Relaxed structures: R-3m TlBiS2(0001) on I-42d CuInSe2(101)

8 cells of TlBiS2(0001) on 3 of CuInSe2(101), with [1-100] along [11-1]; the film is strained by +0.0% and −3.4% in the plane and +1.8% along its normal. The learned potential PET-MAD placed the film on the substrate, for up to three pairs of terminations. DFT then relaxed up to 6 Å on each side of the interface, with the rest of the substrate held and the rest of the film rigid, and the same atoms of each slab alone.

The interface (24 Bi, 30 Cu, 30 In, 48 S, 60 Se and 24 Tl atoms), relaxed in r2SCAN+rVV10:
216
Lattice="-2.893 6.4874 0 -14.4651 -6.4874 0 0 0 61.44" pbc="T T F"
Se -13.08 -0.687 6.689
Se -7.294 -0.687 6.689
Se -4.401 5.8 6.689
Se -15.65 -3.128 7.857
Se -9.864 -3.128 7.857
Se -6.971 3.359 7.857
In -14.028 1.174 8.065
In -8.242 1.174 8.065
In -2.456 1.174 8.065
In -11.549 -1.331 8.631
In -5.763 -1.331 8.631
In -2.87 5.156 8.631
Se -13.145 -5.708 9.592
Se -10.252 0.78 9.592
Se -4.466 0.78 9.592
Cu -14.609 -3.773 9.914
Cu -8.823 -3.773 9.914
Cu -5.93 2.715 9.914
Se -13.173 -1.92 10.627
Se -7.387 -1.92 10.627
Se -4.494 4.567 10.627
Cu -14.447 0.029 11.256
Cu -8.661 0.029 11.256
Cu -2.875 0.029 11.256
Se -13.031 1.921 11.783
Se -7.245 1.921 11.783
Se -1.458 1.921 11.783
In -11.572 -2.544 12.578
In -5.786 -2.544 12.578
In -2.893 3.944 12.578
Se -15.737 -0.599 13.225
Se -9.951 -0.599 13.225
Se -4.165 -0.599 13.225
In -14.465 -5.142 13.873
In -11.572 1.345 13.873
In -5.786 1.345 13.873
Se -13.019 -3.12 14.676
Se -7.233 -3.12 14.676
Se -4.34 3.368 14.676
Cu -14.465 -1.253 15.167
Cu -8.679 -1.253 15.167
Cu -2.893 -1.253 15.167
Se -13.193 0.691 15.815
Se -7.407 0.691 15.815
Se -1.621 0.691 15.815
Cu -11.572 -3.852 16.462
Cu -8.679 2.635 16.462
Cu -2.893 2.635 16.462
Se -15.912 -1.986 16.953
Se -10.126 -1.986 16.953
Se -7.233 4.502 16.953
In -14.465 -6.451 17.757
In -11.572 0.037 17.757
In -5.786 0.037 17.757
Se -12.844 -4.506 18.404
Se -9.951 1.981 18.404
Se -4.165 1.981 18.404
In -14.465 -2.562 19.051
In -8.679 -2.562 19.051
In -5.786 3.926 19.051
Se -13.019 -0.54 19.855
Se -7.233 -0.54 19.855
Se -1.447 -0.54 19.855
Cu -11.572 -5.16 20.346
Cu -8.679 1.327 20.346
Cu -2.893 1.327 20.346
Se -10.3 -3.216 20.993
Se -7.407 3.271 20.993
Se -1.621 3.271 20.993
Cu -11.572 -1.272 21.641
Cu -5.786 -1.272 21.641
Cu -2.893 5.216 21.641
Se -15.912 0.595 22.132
Se -10.126 0.595 22.132
Se -4.34 0.595 22.132
In -14.465 -3.87 22.936
In -8.679 -3.87 22.936
In -5.786 2.617 22.936
Se -12.844 -1.926 23.583
Se -7.058 -1.926 23.583
Se -4.165 4.561 23.583
In -14.465 0.018 24.23
In -8.679 0.018 24.23
In -2.893 0.018 24.23
Se -10.126 -4.447 25.034
Se -7.233 2.041 25.034
Se -1.447 2.041 25.034
Cu -11.572 -2.58 25.525
Cu -5.786 -2.58 25.525
Cu -2.893 3.907 25.525
Se -16.086 -0.636 26.172
Se -10.3 -0.636 26.172
Se -4.514 -0.636 26.172
Cu -14.454 -5.164 26.816
Cu -11.579 1.3 26.812
Cu -5.788 1.31 26.82
Se -12.997 -3.323 27.326
Se -4.284 3.118 27.328
Se -10.145 3.168 27.288
In -5.686 5.193 28.009
In -14.452 -1.311 28.1
In -8.724 -1.34 28.13
Se -12.918 0.72 28.731
Se -7.133 0.662 28.722
Se -1.246 0.668 28.776
In -8.765 2.607 29.43
In -2.98 2.519 29.544
In -11.765 -3.952 29.564
Se -4.367 -1.776 30.023
Se -15.956 -1.85 30.195
Se -10.319 -1.782 30.177
Cu -5.541 0.432 30.407
Cu -11.391 0.413 30.499
Cu -14.198 -6.146 30.556
Cu -5.749 3.278 31.061
Cu -14.418 -3.179 31.212
Cu -8.65 -2.968 31.161
Se -9.989 1.943 31.591
Se -4.17 1.767 31.701
Se -12.852 -4.688 31.781
Tl -7.679 -0.601 32.84
Tl -12.77 -0.13 32.773
Tl -3.921 5.38 32.82
Tl -7.413 3.379 33.192
S -10.359 -4.412 34.699
S -13.693 -1.887 34.726
S -10.034 -0.338 34.656
S -2.839 3.084 34.721
S -14.041 -5.977 34.755
S -6.786 -2.655 34.799
S -3.174 -1.089 34.767
S -6.414 1.247 34.795
Bi -12.683 -4.046 36.247
Bi -9.168 -2.448 36.262
Bi -15.976 -1.596 36.251
Bi -1.831 0.893 36.335
Bi -5.469 -0.82 36.446
Bi -12.384 0.026 36.405
Bi -8.754 1.562 36.362
Bi -5.049 3.28 36.358
S -14.964 -3.776 37.91
S -11.392 -2.174 37.928
S -7.81 -0.532 37.924
S -14.622 0.353 37.941
S -3.826 5.204 37.925
S -4.133 1.146 37.982
S -11.026 1.911 37.95
S -7.438 3.486 37.962
Tl -14.068 -5.867 40.071
Tl -10.451 -4.245 40.071
Tl -6.835 -2.624 40.071
Tl -13.706 -1.813 40.071
Tl -3.219 -1.002 40.071
Tl -10.09 -0.191 40.071
Tl -6.474 1.431 40.071
Tl -2.857 3.053 40.071
S -12.735 -3.988 42.21
S -9.118 -2.366 42.21
S -15.989 -1.555 42.21
S -5.502 -0.744 42.21
S -12.373 0.067 42.21
S -1.886 0.878 42.21
S -8.757 1.689 42.21
S -5.14 3.311 42.21
Bi -15.031 -3.704 43.814
Bi -11.415 -2.082 43.814
Bi -7.799 -0.461 43.814
Bi -14.67 0.35 43.814
Bi -4.183 1.161 43.814
Bi -11.053 1.972 43.814
Bi -7.437 3.594 43.814
Bi -3.821 5.216 43.814
S -14.074 -5.854 45.417
S -10.458 -4.232 45.417
S -6.842 -2.611 45.417
S -13.713 -1.8 45.417
S -3.225 -0.989 45.417
S -10.096 -0.178 45.417
S -6.48 1.444 45.417
S -2.864 3.066 45.417
Tl -12.742 -3.975 47.558
Tl -9.126 -2.353 47.558
Tl -15.996 -1.542 47.558
Tl -5.509 -0.731 47.558
Tl -12.38 0.08 47.558
Tl -1.893 0.89 47.558
Tl -8.764 1.701 47.558
Tl -5.148 3.323 47.558
S -15.086 -3.6 49.718
S -11.469 -1.978 49.718
S -7.853 -0.356 49.718
S -14.667 0.328 49.687
S -4.237 1.266 49.718
S -11.051 1.95 49.687
S -7.435 3.572 49.687
S -3.818 5.194 49.687
Bi -14.112 -5.787 51.305
Bi -10.496 -4.165 51.305
Bi -6.88 -2.543 51.305
Bi -13.748 -1.74 51.296
Bi -3.264 -0.922 51.305
Bi -10.132 -0.119 51.296
Bi -6.515 1.503 51.296
Bi -2.899 3.125 51.296
S -12.768 -3.941 52.875
S -9.151 -2.319 52.875
S -16.074 -1.394 52.92
S -5.535 -0.698 52.875
S -12.458 0.227 52.92
S -1.919 0.924 52.875
S -8.842 1.849 52.92
S -5.225 3.471 52.92
Tl -14.749 0.512 54.778
Tl -11.133 2.134 54.778
Tl -7.516 3.756 54.778
Tl -3.9 5.378 54.778

The strained slab of R-3m TlBiS2(0001) alone (24 Bi, 48 S and 24 Tl atoms), relaxed in r2SCAN+rVV10:
96
Lattice="-2.893 6.4874 0 -14.4651 -6.4874 0 0 0 35.84" pbc="T T F"
Tl -14.572 0.177 7.031
Tl -10.956 1.798 7.032
Tl -7.34 3.42 7.032
Tl -3.723 5.041 7.032
S -13.985 -6.014 8.799
S -10.369 -4.392 8.8
S -6.752 -2.771 8.8
S -3.135 -1.149 8.8
S -13.659 -1.876 8.854
S -10.043 -0.254 8.855
S -6.426 1.368 8.855
S -2.81 2.99 8.855
Bi -12.685 -4.066 10.448
Bi -9.068 -2.444 10.448
Bi -15.936 -1.641 10.411
Bi -5.451 -0.823 10.448
Bi -12.32 -0.019 10.41
Bi -1.835 0.799 10.449
Bi -8.704 1.603 10.411
Bi -5.087 3.224 10.411
S -14.974 -3.804 12.005
S -11.358 -2.182 12.005
S -7.741 -0.561 12.005
S -14.648 0.334 12.044
S -4.125 1.061 12.005
S -11.032 1.955 12.044
S -7.415 3.576 12.044
S -3.799 5.199 12.044
Tl -14.051 -5.883 14.177
Tl -10.434 -4.261 14.177
Tl -6.818 -2.639 14.177
Tl -13.689 -1.828 14.177
Tl -3.202 -1.017 14.177
Tl -10.073 -0.206 14.177
Tl -6.456 1.415 14.177
Tl -2.84 3.037 14.177
S -12.717 -4.003 16.316
S -9.101 -2.381 16.316
S -15.972 -1.571 16.316
S -5.485 -0.76 16.316
S -12.356 0.051 16.316
S -1.869 0.862 16.316
S -8.739 1.673 16.316
S -5.123 3.295 16.316
Bi -15.014 -3.72 17.919
Bi -11.398 -2.098 17.919
Bi -7.782 -0.476 17.919
Bi -14.653 0.335 17.919
Bi -4.165 1.146 17.919
Bi -11.036 1.956 17.919
Bi -7.42 3.578 17.919
Bi -3.804 5.2 17.919
S -14.057 -5.87 19.523
S -10.441 -4.248 19.523
S -6.825 -2.626 19.523
S -13.696 -1.815 19.523
S -3.208 -1.004 19.523
S -10.079 -0.193 19.523
S -6.463 1.428 19.523
S -2.847 3.05 19.523
Tl -12.725 -3.991 21.664
Tl -9.108 -2.369 21.664
Tl -15.979 -1.558 21.664
Tl -5.492 -0.747 21.664
Tl -12.363 0.064 21.664
Tl -1.876 0.875 21.664
Tl -8.747 1.686 21.664
Tl -5.13 3.308 21.664
S -15.069 -3.616 23.823
S -11.452 -1.994 23.823
S -7.836 -0.372 23.823
S -14.65 0.313 23.793
S -4.22 1.25 23.823
S -11.034 1.934 23.793
S -7.418 3.556 23.793
S -3.801 5.178 23.793
Bi -14.095 -5.803 25.411
Bi -10.479 -4.181 25.411
Bi -6.863 -2.559 25.411
Bi -13.731 -1.756 25.402
Bi -3.246 -0.937 25.411
Bi -10.114 -0.134 25.402
Bi -6.498 1.488 25.402
Bi -2.882 3.109 25.402
S -12.751 -3.957 26.981
S -9.134 -2.335 26.981
S -16.057 -1.41 27.026
S -5.518 -0.713 26.981
S -12.441 0.212 27.026
S -1.902 0.908 26.981
S -8.825 1.834 27.026
S -5.208 3.455 27.026
Tl -14.732 0.496 28.884
Tl -11.116 2.118 28.884
Tl -7.499 3.74 28.884
Tl -3.883 5.362 28.884

The interface (24 Bi, 30 Cu, 30 In, 48 S, 60 Se and 24 Tl atoms), relaxed in r2SCAN+rVV10:
216
Lattice="-2.893 6.4874 0 -14.4651 -6.4874 0 0 0 64" pbc="T T F"
Se -12.857 -4.429 7.569
Se -9.964 2.059 7.569
Se -4.178 2.059 7.569
Cu -14.464 -5.808 8.343
Cu -11.571 0.68 8.343
Cu -5.785 0.68 8.343
Cu -14.17 -3.112 8.938
Cu -8.384 -3.112 8.938
Cu -5.491 3.376 8.938
Se -13.161 -0.758 9.117
Se -7.375 -0.758 9.117
Se -4.482 5.729 9.117
In -11.69 -5.101 9.761
In -8.797 1.387 9.761
In -3.011 1.387 9.761
Se -15.82 -3.203 10.575
Se -10.034 -3.203 10.575
Se -7.141 3.284 10.575
In -11.594 -1.179 11.165
In -5.808 -1.179 11.165
In -2.915 5.309 11.165
Se -13.01 -5.686 11.967
Se -10.117 0.802 11.967
Se -4.331 0.802 11.967
Cu -14.465 -3.834 12.459
Cu -8.679 -3.834 12.459
Cu -5.786 2.654 12.459
Se -13.193 -1.889 13.106
Se -7.407 -1.889 13.106
Se -4.514 4.598 13.106
Cu -14.465 0.055 13.754
Cu -8.679 0.055 13.754
Cu -2.893 0.055 13.754
Se -13.019 1.922 14.245
Se -7.233 1.922 14.245
Se -1.447 1.921 14.245
In -11.572 -2.544 15.048
In -5.786 -2.544 15.048
In -2.893 3.944 15.048
Se -15.737 -0.599 15.696
Se -9.951 -0.599 15.696
Se -4.165 -0.599 15.696
In -14.465 -5.142 16.343
In -11.572 1.345 16.343
In -5.786 1.345 16.343
Se -13.019 -3.12 17.147
Se -7.233 -3.12 17.147
Se -4.34 3.368 17.147
Cu -14.465 -1.253 17.638
Cu -8.679 -1.253 17.638
Cu -2.893 -1.253 17.638
Se -13.193 0.691 18.285
Se -7.407 0.691 18.285
Se -1.621 0.691 18.285
Cu -11.572 -3.852 18.933
Cu -8.679 2.635 18.933
Cu -2.893 2.635 18.933
Se -15.912 -1.986 19.424
Se -10.126 -1.986 19.424
Se -7.233 4.502 19.424
In -14.465 -6.451 20.227
In -11.572 0.037 20.227
In -5.786 0.037 20.227
Se -12.844 -4.506 20.875
Se -9.951 1.981 20.875
Se -4.165 1.981 20.875
In -14.465 -2.562 21.522
In -8.679 -2.562 21.522
In -5.786 3.926 21.522
Se -13.019 -0.54 22.326
Se -7.233 -0.54 22.326
Se -1.447 -0.54 22.326
Cu -11.572 -5.16 22.817
Cu -8.679 1.327 22.817
Cu -2.893 1.327 22.817
Se -10.3 -3.216 23.464
Se -7.407 3.271 23.464
Se -1.621 3.271 23.464
Cu -11.572 -1.272 24.111
Cu -5.786 -1.272 24.111
Cu -2.893 5.216 24.111
Se -15.912 0.595 24.602
Se -10.126 0.595 24.602
Se -4.34 0.595 24.602
In -14.465 -3.87 25.406
In -8.679 -3.87 25.406
In -5.786 2.617 25.406
Se -12.844 -1.926 26.053
Se -7.058 -1.926 26.053
Se -4.165 4.561 26.053
In -14.465 0.018 26.701
In -8.679 0.018 26.701
In -2.893 0.018 26.701
Se -10.127 -4.44 27.506
Se -7.256 2.045 27.506
Se -1.444 2.029 27.509
Cu -5.847 -2.601 28.045
Cu -11.537 -2.534 28.012
Cu -2.929 3.876 28.02
Se -16.096 -0.661 28.616
Se -4.509 -0.658 28.607
Se -10.283 -0.581 28.675
Cu -14.545 -5.258 29.343
Cu -5.961 1.146 29.325
Cu -11.621 1.341 29.361
Se -13.116 -3.311 29.669
Se -4.44 3.042 29.703
Se -7.322 -3.229 29.845
In -5.726 5.199 30.521
In -14.49 -1.234 30.598
In -8.669 -1.103 30.706
In -2.422 2.566 31.189
In -11.169 -3.645 31.274
Se -12.827 0.607 31.312
Se -1.076 0.427 31.365
Se -7.036 0.767 31.417
In -8.533 2.841 31.802
Se -4.473 -1.451 32.444
Se -15.786 -2.17 32.607
Se -10.132 -1.865 32.704
Tl -4.778 4.699 34.384
Tl -15.644 0.298 34.558
Tl -12.132 1.521 34.573
Tl -8.759 2.962 34.735
S -6.357 2.809 36.171
S -6.62 -1.403 36.277
S -2.907 0.293 36.289
S -2.491 4.552 36.349
S -13.455 -0.411 36.444
S -9.901 1.122 36.446
S -13.836 -4.433 36.498
S -10.238 -2.911 36.482
Bi -4.272 -1.542 37.8
Bi -0.688 0.08 37.925
Bi -3.895 2.504 37.906
Bi -7.943 -3.16 37.992
Bi -14.814 -2.296 38.011
Bi -7.54 0.911 37.984
Bi -11.545 -4.762 38.053
Bi -11.198 -0.776 38.066
S -5.206 0.627 39.453
S -1.75 2.247 39.519
S -8.425 2.956 39.53
S -4.894 4.559 39.478
S -8.807 -0.992 39.573
S -12.478 -2.637 39.666
S -15.772 -0.223 39.672
S -12.099 1.383 39.652
Tl -13.776 -4.597 41.712
Tl -10.159 -2.975 41.712
Tl -6.543 -1.353 41.712
Tl -13.414 -0.542 41.712
Tl -2.927 0.269 41.712
Tl -9.798 1.08 41.712
Tl -6.182 2.701 41.712
Tl -2.565 4.323 41.712
S -11.493 -4.855 43.851
S -7.876 -3.233 43.851
S -14.747 -2.422 43.851
S -4.26 -1.611 43.851
S -11.131 -0.8 43.851
S -0.644 0.011 43.851
S -7.515 0.822 43.851
S -3.899 2.444 43.851
Bi -12.451 -2.705 45.454
Bi -8.834 -1.083 45.454
Bi -15.705 -0.272 45.454
Bi -5.218 0.538 45.454
Bi -12.089 1.349 45.454
Bi -1.602 2.16 45.454
Bi -8.473 2.971 45.454
Bi -4.856 4.593 45.454
S -13.769 -4.61 47.058
S -10.153 -2.988 47.058
S -6.537 -1.366 47.058
S -13.408 -0.555 47.058
S -2.92 0.255 47.058
S -9.791 1.067 47.058
S -6.175 2.688 47.058
S -2.559 4.31 47.058
Tl -11.485 -4.867 49.199
Tl -7.869 -3.245 49.199
Tl -14.74 -2.435 49.199
Tl -4.253 -1.624 49.199
Tl -11.124 -0.813 49.199
Tl -0.637 -0.002 49.199
Tl -7.508 0.809 49.199
Tl -3.891 2.431 49.199
S -15.708 -0.25 51.328
S -12.091 1.371 51.328
S -8.475 2.993 51.328
S -4.859 4.615 51.328
S -12.396 -2.809 51.358
S -8.78 -1.188 51.358
S -5.164 0.434 51.358
S -1.547 2.056 51.358
Bi -13.734 -4.669 52.937
Bi -10.118 -3.047 52.937
Bi -6.501 -1.425 52.937
Bi -13.37 -0.622 52.946
Bi -2.885 0.196 52.937
Bi -9.753 0.999 52.946
Bi -6.137 2.621 52.946
Bi -2.521 4.243 52.946
S -14.714 -2.468 54.516
S -11.098 -0.846 54.516
S -7.482 0.775 54.516
S -3.865 2.397 54.516
S -11.408 -5.015 54.561
S -7.791 -3.393 54.561
S -4.175 -1.771 54.561
S -0.559 -0.15 54.561
Tl -15.626 -0.434 56.419
Tl -12.01 1.188 56.419
Tl -8.393 2.809 56.419
Tl -4.777 4.431 56.419
